Relaxed structures from a DFT study of the reaction O-H* + AlMe2Cl → O-AlMeCl* + CH4 (first ligand exchange) on amorphous Ta2O5 with 4.7 OH per nm²

They can include metastable forms and reference structures, such as a clean host or a free molecule. Learned potentials proposed many of the starting structures, and made any amorphous part.

A slab (H12O66Ta24), relaxed in r2SCAN+rVV10 with the first 49 atoms held:
102
Lattice="11.1278 0 0 -0.443 11.4116 0 0 0 27.5" pbc="T T F"
H 3.724 9.519 6
H 2.882 7.387 6.176
O 2.842 9.295 6.318
O 2.924 6.495 6.567
H 0.595 9.244 6.573
H 1.854 0.684 7.546
O 0.745 9.534 7.479
H 6.773 5.905 7.679
O 9.882 7.999 7.74
O 7.698 6.181 7.752
O 4.599 10.291 7.785
O 2.536 0.328 8.125
O 4.84 5.154 8.054
Ta 2.679 9.712 8.248
Ta 3.183 6.081 8.387
O 7.596 0.341 8.471
O 9.711 10.951 8.577
H 5.228 4.593 8.747
O 1.61 5.16 8.701
O 10.525 2.332 8.774
O 10.202 5.142 8.752
Ta 9.133 6.652 8.841
O 3.209 7.957 8.753
Ta 5.841 0.005 9.033
O 1.934 2.64 8.963
Ta 10.502 9.309 9.037
O 4.866 1.625 9.154
Ta 9.224 1.087 9.33
Ta 0.371 3.85 9.551
O 7.918 2.576 9.663
O 1.227 9.525 9.707
Ta 3.028 1.444 9.814
O 8.508 8.423 9.819
O 3.427 10.754 9.916
O -0.254 7.551 10.129
O 3.652 5.793 10.381
O 8.093 5.995 10.474
O 5.946 4.169 10.618
O 5.814 10.594 10.649
Ta 7.89 4.029 10.814
O 9.86 3.814 10.904
O 9.649 0.663 11.041
O 5.704 8.032 10.97
O 10.435 9.963 11.014
O 1.763 1.004 11.234
O 3.557 2.826 11.165
O 1.224 3.877 11.188
Ta 7.494 7.897 11.373
O 2.809 8.551 11.393
Ta 0.811 8.428 11.545
Ta 4.328 4.613 11.551
Ta 4.378 9.512 11.611
Ta -0.209 11.406 12.216
O 1.217 6.759 12.401
O 7.703 9.412 12.463
O 3.758 11.202 12.509
O -0.043 2.032 12.558
O 8.009 3.508 12.586
Ta 1.952 2.716 12.716
O 10.202 8.101 12.716
O 0.994 9.985 12.723
O 5.369 5.527 12.884
Ta 10.042 3.595 12.976
O 2.923 4.592 12.952
O 9.951 5.434 12.997
O 7.693 6.829 13.002
O 4.824 9.001 13.342
O 3.567 2.274 13.68
O 9.699 11.112 13.692
O 1.616 0.871 13.77
O 0.791 3.927 13.838
Ta 1.751 5.841 14.012
Ta 3.46 0.363 14.077
Ta 9.654 7.023 14.085
O 3.08 7.149 14.203
Ta 8.195 10.157 14.157
O 6.695 11.299 14.242
Ta 6.478 5.966 14.327
O 9.403 3.173 14.751
O 0.154 6.668 14.909
O 8.651 8.492 14.967
O 2.89 10.059 15.009
Ta 3.994 8.528 15.145
O 8.327 5.686 15.16
O 6.274 4.301 15.26
O 5.664 7.261 15.278
O 4.809 0.778 15.465
O 2.331 5.286 15.82
Ta 8.015 3.786 15.858
Ta 6.516 0.348 16.057
O 5.408 9.697 16.142
O 7.349 2.047 16.219
O 7.991 10.757 16.17
H 1.837 4.637 16.327
H 6.084 9.101 16.487
H 2.97 6.871 16.752
O 3.327 7.781 16.757
H 8.389 10.306 16.919
O 8.537 4.225 17.617
O 6.363 0.176 17.966
H 8.425 3.672 18.394
H 5.496 10.862 18.427

A slab (AlC2ClH18O66Ta24), relaxed in r2SCAN+rVV10 with the first 49 atoms held:
112
Lattice="11.1278 0 0 -0.443 11.4116 0 0 0 27.5" pbc="T T F"
H 3.724 9.519 6
H 2.882 7.387 6.176
O 2.842 9.295 6.318
O 2.924 6.495 6.567
H 0.595 9.244 6.573
H 1.854 0.684 7.546
O 0.745 9.534 7.479
H 6.773 5.905 7.679
O 9.882 7.999 7.74
O 7.698 6.181 7.752
O 4.599 10.291 7.785
O 2.536 0.328 8.125
O 4.84 5.154 8.054
Ta 2.679 9.712 8.248
Ta 3.183 6.081 8.387
O 7.596 0.341 8.471
O 9.711 10.951 8.577
H 5.228 4.593 8.747
O 1.61 5.16 8.701
O 10.525 2.332 8.774
O 10.202 5.142 8.752
Ta 9.133 6.652 8.841
O 3.209 7.957 8.753
Ta 5.841 0.005 9.033
O 1.934 2.64 8.963
Ta 10.502 9.309 9.037
O 4.866 1.625 9.154
Ta 9.224 1.087 9.33
Ta 0.371 3.85 9.551
O 7.918 2.576 9.663
O 1.227 9.525 9.707
Ta 3.028 1.444 9.814
O 8.508 8.423 9.819
O 3.427 10.754 9.916
O -0.254 7.551 10.129
O 3.652 5.793 10.381
O 8.093 5.995 10.474
O 5.946 4.169 10.618
O 5.814 10.594 10.649
Ta 7.89 4.029 10.814
O 9.86 3.814 10.904
O 9.649 0.663 11.041
O 5.704 8.032 10.97
O 10.435 9.963 11.014
O 1.763 1.004 11.234
O 3.557 2.826 11.165
O 1.224 3.877 11.188
Ta 7.494 7.897 11.373
O 2.809 8.551 11.393
Ta 4.329 4.607 11.542
Ta 0.823 8.471 11.529
Ta 4.382 9.515 11.618
Ta 0.231 0.008 12.221
O 1.314 6.753 12.409
O 7.699 9.39 12.492
O 3.8 11.241 12.522
O -0.056 2.035 12.575
O 8.002 3.532 12.594
Ta 1.938 2.71 12.719
O 1.026 10.003 12.689
O 10.318 8.07 12.768
O 2.928 4.616 12.938
O 5.402 5.489 12.861
Ta 10.019 3.598 13.003
O 9.987 5.434 12.989
O 7.745 6.829 13
O 4.777 8.964 13.322
O 1.641 0.865 13.731
O 9.737 11.047 13.689
O 3.501 2.351 13.81
O 0.801 3.925 13.837
Ta 1.713 5.857 13.955
Ta 3.503 0.373 14.101
Ta 9.664 7.016 14.121
O 7.324 0.124 14.206
Ta 8.19 10.183 14.19
Ta 6.521 5.92 14.3
O 2.922 7.126 14.597
O 9.399 3.195 14.78
O 0.169 6.538 14.963
O 8.708 8.487 14.97
O 2.913 10.088 15.003
O 8.347 5.695 15.163
O 5.581 7.132 15.21
Ta 4.055 8.566 15.226
H 3.148 3.854 15.311
O 6.315 4.263 15.259
O 4.896 0.8 15.413
O 2.681 4.639 15.651
O 5.787 9.667 15.684
Ta 8.033 3.789 15.939
Ta 6.609 0.36 16.037
O 8.113 10.805 16.173
H 3.258 5.049 16.315
O 7.394 2.066 16.367
H 6.173 9.168 16.441
H 8.33 10.196 16.889
O 3.865 8.268 17.016
H 4.961 5.286 17.302
O 8.582 4.351 17.637
O 5.888 11.305 17.836
H 8.5 5.213 18.059
Cl 6.777 8.183 18.218
H 3.503 5.211 18.333
C 4.53 5.593 18.264
H 6.001 10.508 18.371
Al 4.589 7.551 18.496
H 5.091 5.05 19.03
C 3.945 8.418 20.119
H 4.015 9.509 20.06
H 2.894 8.182 20.313
H 4.509 8.11 21.004

A slab (AlC2ClH18O66Ta24), relaxed in r2SCAN+rVV10 with the first 49 atoms held:
112
Lattice="11.1278 0 0 -0.443 11.4116 0 0 0 27.5" pbc="T T F"
H 3.724 9.519 6
H 2.882 7.387 6.176
O 2.842 9.295 6.318
O 2.924 6.495 6.567
H 0.595 9.244 6.573
H 1.854 0.684 7.546
O 0.745 9.534 7.479
H 6.773 5.905 7.679
O 9.882 7.999 7.74
O 7.698 6.181 7.752
O 4.599 10.291 7.785
O 2.536 0.328 8.125
O 4.84 5.154 8.054
Ta 2.679 9.712 8.248
Ta 3.183 6.081 8.387
O 7.596 0.341 8.471
O 9.711 10.951 8.577
H 5.228 4.593 8.747
O 1.61 5.16 8.701
O 10.525 2.332 8.774
O 10.202 5.142 8.752
Ta 9.133 6.652 8.841
O 3.209 7.957 8.753
Ta 5.841 0.005 9.033
O 1.934 2.64 8.963
Ta 10.502 9.309 9.037
O 4.866 1.625 9.154
Ta 9.224 1.087 9.33
Ta 0.371 3.85 9.551
O 7.918 2.576 9.663
O 1.227 9.525 9.707
Ta 3.028 1.444 9.814
O 8.508 8.423 9.819
O 3.427 10.754 9.916
O -0.254 7.551 10.129
O 3.652 5.793 10.381
O 8.093 5.995 10.474
O 5.946 4.169 10.618
O 5.814 10.594 10.649
Ta 7.89 4.029 10.814
O 9.86 3.814 10.904
O 9.649 0.663 11.041
O 5.704 8.032 10.97
O 10.435 9.963 11.014
O 1.763 1.004 11.234
O 3.557 2.826 11.165
O 1.224 3.877 11.188
Ta 7.494 7.897 11.373
O 2.809 8.551 11.393
Ta 4.329 4.607 11.542
Ta 0.823 8.471 11.528
Ta 4.383 9.515 11.621
Ta 0.232 0.009 12.221
O 1.31 6.75 12.402
O 7.703 9.39 12.491
O 3.799 11.241 12.523
O -0.056 2.035 12.573
O 8.002 3.53 12.593
Ta 1.939 2.71 12.718
O 1.025 10.003 12.69
O 10.318 8.072 12.769
O 2.927 4.614 12.938
O 5.401 5.492 12.861
Ta 10.02 3.598 13.002
O 9.986 5.434 12.987
O 7.744 6.829 13
O 4.779 8.965 13.325
O 1.639 0.866 13.732
O 9.737 11.053 13.691
O 3.502 2.349 13.808
O 0.8 3.924 13.836
Ta 1.71 5.856 13.95
Ta 3.501 0.372 14.101
Ta 9.663 7.015 14.119
O 7.312 0.104 14.207
Ta 8.194 10.181 14.189
Ta 6.518 5.923 14.301
O 2.921 7.125 14.583
O 9.4 3.196 14.779
O 0.168 6.537 14.961
O 8.705 8.486 14.97
O 2.908 10.086 15.004
O 8.345 5.695 15.162
O 5.579 7.135 15.213
Ta 4.046 8.563 15.229
H 3.147 3.859 15.317
O 6.313 4.264 15.257
O 4.891 0.799 15.417
O 2.678 4.645 15.652
O 5.759 9.669 15.714
Ta 8.03 3.787 15.935
Ta 6.603 0.355 16.04
O 8.106 10.799 16.173
H 3.251 5.055 16.319
O 7.393 2.062 16.355
H 6.144 9.171 16.474
H 8.328 10.191 16.889
O 3.836 8.244 17.014
H 4.95 5.273 17.294
O 8.578 4.345 17.636
O 5.89 11.32 17.846
H 8.487 5.205 18.061
Cl 6.736 8.193 18.248
C 4.53 5.573 18.262
H 3.515 5.163 18.352
H 6.002 10.526 18.385
Al 4.553 7.531 18.499
H 5.119 5.044 19.018
C 3.879 8.377 20.12
H 3.947 9.468 20.077
H 2.826 8.136 20.294
H 4.429 8.059 21.01

A slab (AlC2ClH18O66Ta24), relaxed in r2SCAN+rVV10 with the first 49 atoms held:
112
Lattice="11.1278 0 0 -0.443 11.4116 0 0 0 27.5" pbc="T T F"
H 3.724 9.519 6
H 2.882 7.387 6.176
O 2.842 9.295 6.318
O 2.924 6.495 6.567
H 0.595 9.244 6.573
H 1.854 0.684 7.546
O 0.745 9.534 7.479
H 6.773 5.905 7.679
O 9.882 7.999 7.74
O 7.698 6.181 7.752
O 4.599 10.291 7.785
O 2.536 0.328 8.125
O 4.84 5.154 8.054
Ta 2.679 9.712 8.248
Ta 3.183 6.081 8.387
O 7.596 0.341 8.471
O 9.711 10.951 8.577
H 5.228 4.593 8.747
O 1.61 5.16 8.701
O 10.525 2.332 8.774
O 10.202 5.142 8.752
Ta 9.133 6.652 8.841
O 3.209 7.957 8.753
Ta 5.841 0.005 9.033
O 1.934 2.64 8.963
Ta 10.502 9.309 9.037
O 4.866 1.625 9.154
Ta 9.224 1.087 9.33
Ta 0.371 3.85 9.551
O 7.918 2.576 9.663
O 1.227 9.525 9.707
Ta 3.028 1.444 9.814
O 8.508 8.423 9.819
O 3.427 10.754 9.916
O -0.254 7.551 10.129
O 3.652 5.793 10.381
O 8.093 5.995 10.474
O 5.946 4.169 10.618
O 5.814 10.594 10.649
Ta 7.89 4.029 10.814
O 9.86 3.814 10.904
O 9.649 0.663 11.041
O 5.704 8.032 10.97
O 10.435 9.963 11.014
O 1.763 1.004 11.234
O 3.557 2.826 11.165
O 1.224 3.877 11.188
Ta 7.494 7.897 11.373
O 2.809 8.551 11.393
Ta 4.326 4.609 11.552
Ta 0.797 8.427 11.554
Ta 4.366 9.528 11.571
Ta -0.222 11.405 12.231
O 1.239 6.765 12.425
O 7.702 9.394 12.478
O 3.769 11.169 12.524
O -0.041 2.032 12.56
O 8.005 3.512 12.588
Ta 1.955 2.71 12.715
O 10.214 8.08 12.719
O 0.988 9.984 12.721
O 5.38 5.497 12.879
Ta 10.03 3.584 12.989
O 2.923 4.585 12.959
O 9.977 5.42 12.989
O 7.704 6.811 12.989
O 4.874 9.002 13.323
O 3.579 2.254 13.652
O 9.673 11.107 13.689
O 1.614 0.868 13.779
O 0.799 3.915 13.857
Ta 1.726 5.817 14.023
Ta 3.461 0.355 14.093
Ta 9.643 7.004 14.092
O 3.067 7.141 14.233
Ta 8.175 10.145 14.189
Ta 6.505 5.922 14.319
O 6.655 11.249 14.266
O 9.397 3.153 14.758
O 0.143 6.638 14.923
O 2.878 9.998 14.941
Ta 4.063 8.534 15.014
O 8.661 8.47 14.965
O 8.339 5.658 15.143
O 5.666 7.213 15.236
O 6.29 4.27 15.278
O 4.77 0.75 15.488
O 2.37 5.343 15.845
Ta 8.009 3.735 15.89
Ta 6.49 0.294 16.103
O 5.361 9.661 16.125
O 7.329 1.997 16.207
O 7.972 10.719 16.191
H 1.899 4.737 16.424
H 3.054 6.793 16.611
O 3.417 7.702 16.786
H 5.729 9.158 16.891
H 8.292 10.199 16.934
O 8.612 4.173 17.604
O 6.345 0.081 17.969
H 3.203 10.602 18.061
H 8.375 4.842 18.25
Al 3.609 8.108 18.581
H 5.782 10.732 18.554
Cl 5.869 8.283 18.75
H 1.779 9.879 18.79
C 2.873 9.9 18.834
H 3.532 5.616 19.21
H 1.938 6.342 19.397
C 3.009 6.519 19.542
H 3.141 10.341 19.798
H 3.169 6.596 20.621

A slab (AlC2ClH18O66Ta24), relaxed in r2SCAN+rVV10 with the first 49 atoms held:
112
Lattice="11.1278 0 0 -0.443 11.4116 0 0 0 27.5" pbc="T T F"
H 3.724 9.519 6
H 2.882 7.387 6.176
O 2.842 9.295 6.318
O 2.924 6.495 6.567
H 0.595 9.244 6.573
H 1.854 0.684 7.546
O 0.745 9.534 7.479
H 6.773 5.905 7.679
O 9.882 7.999 7.74
O 7.698 6.181 7.752
O 4.599 10.292 7.785
O 2.536 0.328 8.125
O 4.84 5.154 8.054
Ta 2.679 9.712 8.248
Ta 3.183 6.081 8.387
O 7.596 0.341 8.471
O 9.711 10.951 8.577
H 5.228 4.592 8.747
O 1.61 5.16 8.701
O 10.525 2.332 8.774
O 10.202 5.142 8.752
Ta 9.133 6.652 8.841
O 3.209 7.957 8.753
Ta 5.841 0.005 9.033
O 1.934 2.64 8.963
Ta 10.502 9.309 9.037
O 4.866 1.625 9.154
Ta 9.224 1.087 9.33
Ta 0.372 3.85 9.551
O 7.918 2.576 9.663
O 1.227 9.526 9.707
Ta 3.028 1.444 9.814
O 8.508 8.423 9.819
O 3.427 10.754 9.916
O -0.254 7.551 10.128
O 3.652 5.792 10.381
O 8.093 5.994 10.474
O 5.946 4.169 10.618
O 5.814 10.594 10.649
Ta 7.89 4.029 10.814
O 9.86 3.814 10.904
O 9.649 0.663 11.041
O 5.704 8.032 10.97
O 10.435 9.963 11.014
O 1.763 1.004 11.234
O 3.557 2.826 11.165
O 1.224 3.877 11.188
Ta 7.494 7.897 11.373
O 2.809 8.551 11.393
Ta 4.326 4.609 11.552
Ta 0.797 8.427 11.554
Ta 4.366 9.529 11.571
Ta -0.223 11.405 12.231
O 1.239 6.765 12.425
O 7.702 9.394 12.478
O 3.769 11.169 12.524
O -0.041 2.033 12.559
O 8.005 3.512 12.589
Ta 1.955 2.71 12.716
O 10.214 8.08 12.719
O 0.987 9.984 12.721
O 5.38 5.497 12.88
Ta 10.03 3.584 12.989
O 2.923 4.585 12.959
O 9.978 5.419 12.989
O 7.704 6.811 12.989
O 4.875 9.001 13.323
O 3.578 2.254 13.652
O 9.671 11.108 13.688
O 1.613 0.868 13.779
O 0.8 3.915 13.857
Ta 1.726 5.817 14.023
Ta 3.46 0.354 14.093
Ta 9.643 7.003 14.091
O 3.069 7.139 14.232
Ta 8.174 10.144 14.19
Ta 6.505 5.922 14.32
O 6.652 11.245 14.266
O 9.398 3.151 14.757
O 0.143 6.638 14.923
O 2.878 9.996 14.938
Ta 4.064 8.533 15.014
O 8.661 8.47 14.965
O 8.339 5.657 15.144
O 5.666 7.212 15.24
O 6.29 4.27 15.279
O 4.767 0.75 15.488
O 2.372 5.342 15.844
Ta 8.01 3.733 15.888
Ta 6.487 0.293 16.103
O 5.358 9.661 16.13
O 7.328 1.996 16.202
O 7.972 10.721 16.191
H 1.9 4.737 16.423
H 3.048 6.796 16.613
O 3.408 7.706 16.784
H 5.709 9.165 16.908
H 8.297 10.205 16.935
O 8.612 4.165 17.604
O 6.343 0.086 17.969
H 3.188 10.642 18.014
H 8.389 4.831 18.257
Al 3.551 8.15 18.575
H 5.777 10.738 18.555
H 1.718 9.929 18.659
Cl 5.806 8.329 18.793
C 2.807 9.947 18.769
H 3.466 5.675 19.265
H 1.861 6.394 19.37
C 2.924 6.582 19.553
H 3.019 10.392 19.746
H 3.041 6.688 20.635

A slab (AlCClH14O66Ta24), relaxed in r2SCAN+rVV10 with the first 49 atoms held:
107
Lattice="11.1278 0 0 -0.443 11.4116 0 0 0 27.5" pbc="T T F"
H 3.724 9.519 6
H 2.882 7.387 6.176
O 2.842 9.295 6.318
O 2.924 6.495 6.567
H 0.595 9.244 6.573
H 1.854 0.684 7.546
O 0.745 9.534 7.479
H 6.773 5.905 7.679
O 9.882 7.999 7.74
O 7.698 6.181 7.752
O 4.599 10.291 7.785
O 2.536 0.328 8.125
O 4.84 5.154 8.054
Ta 2.679 9.712 8.248
Ta 3.183 6.081 8.387
O 7.596 0.341 8.471
O 9.711 10.951 8.577
H 5.228 4.593 8.747
O 1.61 5.16 8.701
O 10.525 2.332 8.774
O 10.202 5.142 8.752
Ta 9.133 6.652 8.841
O 3.209 7.957 8.753
Ta 5.841 0.005 9.033
O 1.934 2.64 8.963
Ta 10.502 9.309 9.037
O 4.866 1.625 9.154
Ta 9.224 1.087 9.33
Ta 0.371 3.85 9.551
O 7.918 2.576 9.663
O 1.227 9.525 9.707
Ta 3.028 1.444 9.814
O 8.508 8.423 9.819
O 3.427 10.754 9.916
O -0.254 7.551 10.129
O 3.652 5.793 10.381
O 8.093 5.995 10.474
O 5.946 4.169 10.618
O 5.814 10.594 10.649
Ta 7.89 4.029 10.814
O 9.86 3.814 10.904
O 9.649 0.663 11.041
O 5.704 8.032 10.97
O 10.435 9.963 11.014
O 1.763 1.004 11.234
O 3.557 2.826 11.165
O 1.224 3.877 11.188
Ta 7.494 7.897 11.373
O 2.809 8.551 11.393
Ta 4.315 4.604 11.553
Ta 0.805 8.396 11.576
Ta 4.356 9.537 11.57
Ta -0.192 11.403 12.201
O 1.332 6.788 12.5
O 7.715 9.392 12.482
O 3.779 11.219 12.492
O -0.068 2.028 12.556
O 7.985 3.497 12.582
Ta 1.914 2.754 12.72
O 1.023 9.99 12.692
O 10.269 8.064 12.767
O 2.89 4.65 12.923
O 5.378 5.482 12.896
Ta 10.006 3.572 13.001
O 9.931 5.419 12.961
O 7.699 6.82 13
O 4.816 9.03 13.347
O 1.624 0.895 13.749
O 3.532 2.355 13.702
O 9.765 11.072 13.713
O 0.744 3.936 13.819
Ta 3.475 0.421 14.054
Ta 1.765 5.83 14.142
Ta 9.656 6.953 14.105
Ta 8.26 10.134 14.176
O 6.795 11.388 14.162
Ta 6.493 5.942 14.325
O 2.824 7.345 14.665
O 9.346 3.154 14.767
O 8.693 8.449 14.941
O 0.125 6.496 14.996
O 2.894 10.152 14.996
Ta 4.087 8.661 15.101
O 8.318 5.661 15.159
O 5.608 7.249 15.18
O 6.267 4.272 15.288
O 4.869 0.896 15.363
H 3.191 4.137 15.602
O 2.613 4.906 15.601
Ta 6.547 0.304 15.921
Ta 7.973 3.732 15.926
O 5.354 9.869 16.116
O 7.993 10.659 16.145
O 7.363 1.996 16.386
H 8.036 9.952 16.818
O 3.94 8.27 17.119
H 3.446 7.556 17.529
O 8.514 4.307 17.628
O 5.898 11.285 17.911
H 8.544 5.214 17.951
Al 5.222 9.44 17.963
Cl 7.111 8.313 18.161
H 6.649 0.39 18.658
H 3.375 10.231 19.575
C 4.281 9.623 19.669
H 3.969 8.655 20.071
H 4.902 10.095 20.437

A slab (AlCClH14O66Ta24), relaxed in r2SCAN+rVV10 with the first 49 atoms held:
107
Lattice="11.1278 0 0 -0.443 11.4116 0 0 0 27.5" pbc="T T F"
H 3.724 9.519 6
H 2.882 7.387 6.176
O 2.842 9.295 6.318
O 2.924 6.495 6.567
H 0.595 9.244 6.573
H 1.854 0.684 7.546
O 0.745 9.534 7.479
H 6.773 5.905 7.679
O 9.882 7.999 7.74
O 7.698 6.181 7.752
O 4.599 10.291 7.785
O 2.536 0.328 8.125
O 4.84 5.154 8.054
Ta 2.679 9.712 8.248
Ta 3.183 6.081 8.387
O 7.596 0.341 8.471
O 9.711 10.951 8.577
H 5.228 4.593 8.747
O 1.61 5.16 8.701
O 10.525 2.332 8.774
O 10.202 5.142 8.752
Ta 9.133 6.652 8.841
O 3.209 7.957 8.753
Ta 5.841 0.005 9.033
O 1.934 2.64 8.963
Ta 10.502 9.309 9.037
O 4.866 1.625 9.154
Ta 9.224 1.087 9.33
Ta 0.371 3.85 9.551
O 7.918 2.576 9.663
O 1.227 9.525 9.707
Ta 3.028 1.444 9.814
O 8.508 8.423 9.819
O 3.427 10.754 9.916
O -0.254 7.551 10.129
O 3.652 5.793 10.381
O 8.093 5.995 10.474
O 5.946 4.169 10.618
O 5.814 10.594 10.649
Ta 7.89 4.029 10.814
O 9.86 3.814 10.904
O 9.649 0.663 11.041
O 5.704 8.032 10.97
O 10.435 9.963 11.014
O 1.763 1.004 11.234
O 3.557 2.826 11.165
O 1.224 3.877 11.188
Ta 7.494 7.897 11.373
O 2.809 8.551 11.393
Ta 4.336 4.614 11.546
Ta 0.823 8.459 11.524
Ta 4.386 9.514 11.627
Ta 0.226 0.007 12.222
O 1.223 6.701 12.309
O 7.733 9.403 12.462
O 3.753 11.217 12.508
O -0.058 2.036 12.559
O 8.01 3.516 12.589
Ta 1.946 2.705 12.716
O 1.009 9.999 12.706
O 10.281 8.094 12.764
O 5.384 5.553 12.852
Ta 10.033 3.597 12.997
O 2.944 4.586 12.964
O 9.971 5.44 13.003
O 7.732 6.838 12.998
O 4.821 9.014 13.344
O 3.528 2.279 13.73
O 9.699 11.112 13.694
O 1.598 0.865 13.754
O 0.801 3.927 13.829
Ta 1.724 5.869 13.896
Ta 3.446 0.339 14.084
Ta 9.68 7.015 14.112
O 2.993 7.21 14.153
Ta 8.196 10.154 14.168
O 6.694 11.275 14.232
Ta 6.497 5.976 14.303
O 9.408 3.214 14.779
O 0.205 6.621 14.928
O 8.675 8.483 14.969
O 2.857 10.053 15.022
O 6.289 4.277 15.172
O 8.322 5.709 15.159
O 5.627 7.243 15.236
Ta 3.961 8.511 15.181
O 4.802 0.762 15.445
H 2.995 4.322 15.716
O 2.54 5.172 15.775
Ta 7.984 3.79 15.874
Ta 6.509 0.337 16.057
O 5.403 9.688 16.124
O 7.331 2.031 16.166
O 7.989 10.754 16.17
H 6.036 9.099 16.551
O 3.356 7.726 16.737
H 8.402 10.341 16.933
Al 2.932 6.107 17.319
O 8.475 4.214 17.628
O 6.34 0.175 17.95
Cl 4.764 5.15 18.01
H 0.56 6.553 18.118
H 7.931 4.516 18.362
H 5.484 10.899 18.475
C 1.436 6.06 18.551
H 1.143 5.036 18.797
H 1.662 6.566 19.493

A slab (AlCClH14O66Ta24), relaxed in r2SCAN+rVV10 with the first 49 atoms held:
107
Lattice="11.1278 0 0 -0.443 11.4116 0 0 0 27.5" pbc="T T F"
H 3.724 9.519 6
H 2.882 7.387 6.176
O 2.842 9.295 6.318
O 2.924 6.495 6.567
H 0.595 9.244 6.573
H 1.854 0.684 7.546
O 0.745 9.534 7.479
H 6.773 5.905 7.679
O 9.882 7.999 7.74
O 7.698 6.181 7.752
O 4.599 10.291 7.785
O 2.536 0.328 8.125
O 4.84 5.154 8.054
Ta 2.679 9.712 8.248
Ta 3.183 6.081 8.387
O 7.596 0.341 8.471
O 9.711 10.951 8.577
H 5.228 4.593 8.747
O 1.61 5.16 8.701
O 10.525 2.332 8.774
O 10.202 5.142 8.752
Ta 9.133 6.652 8.841
O 3.209 7.957 8.753
Ta 5.841 0.005 9.033
O 1.934 2.64 8.963
Ta 10.502 9.309 9.037
O 4.866 1.625 9.154
Ta 9.224 1.087 9.33
Ta 0.371 3.85 9.551
O 7.918 2.576 9.663
O 1.227 9.525 9.707
Ta 3.028 1.444 9.814
O 8.508 8.423 9.819
O 3.427 10.754 9.916
O -0.254 7.551 10.129
O 3.652 5.793 10.381
O 8.093 5.995 10.474
O 5.946 4.169 10.618
O 5.814 10.594 10.649
Ta 7.89 4.029 10.814
O 9.86 3.814 10.904
O 9.649 0.663 11.041
O 5.704 8.032 10.97
O 10.435 9.963 11.014
O 1.763 1.004 11.234
O 3.557 2.826 11.165
O 1.224 3.877 11.188
Ta 7.494 7.897 11.373
O 2.809 8.551 11.393
Ta 4.336 4.614 11.546
Ta 0.824 8.459 11.524
Ta 4.386 9.515 11.627
Ta 0.226 0.007 12.222
O 1.222 6.7 12.306
O 7.734 9.403 12.461
O 3.753 11.218 12.508
O -0.058 2.036 12.559
O 8.01 3.517 12.589
Ta 1.945 2.704 12.716
O 1.009 9.999 12.706
O 10.282 8.095 12.765
O 5.385 5.549 12.855
Ta 10.034 3.598 12.996
O 2.945 4.586 12.965
O 9.97 5.441 13.002
O 7.731 6.839 12.999
O 4.822 9.015 13.343
O 3.528 2.28 13.729
O 9.7 11.112 13.695
O 1.598 0.866 13.754
O 0.801 3.928 13.825
Ta 1.725 5.869 13.894
Ta 3.446 0.341 14.084
Ta 9.681 7.015 14.113
O 2.995 7.21 14.148
Ta 8.197 10.153 14.167
O 6.693 11.273 14.231
Ta 6.497 5.977 14.305
O 9.409 3.215 14.778
O 0.208 6.621 14.929
O 8.674 8.482 14.969
O 2.856 10.054 15.02
O 6.289 4.281 15.183
O 8.323 5.708 15.161
O 5.626 7.244 15.238
Ta 3.959 8.512 15.18
O 4.803 0.761 15.444
H 3.034 4.347 15.703
O 2.535 5.171 15.772
Ta 7.987 3.791 15.876
Ta 6.51 0.338 16.055
O 5.401 9.688 16.124
O 7.332 2.032 16.162
O 7.987 10.752 16.17
H 6.036 9.099 16.548
O 3.344 7.728 16.731
H 8.4 10.34 16.933
Al 2.894 6.116 17.319
O 8.48 4.208 17.631
O 6.343 0.178 17.95
Cl 4.716 5.154 18.03
H 0.517 5.573 18.08
H 7.942 4.502 18.372
C 1.367 6.101 18.521
H 5.485 10.904 18.475
H 1.033 7.118 18.746
H 1.59 5.615 19.474
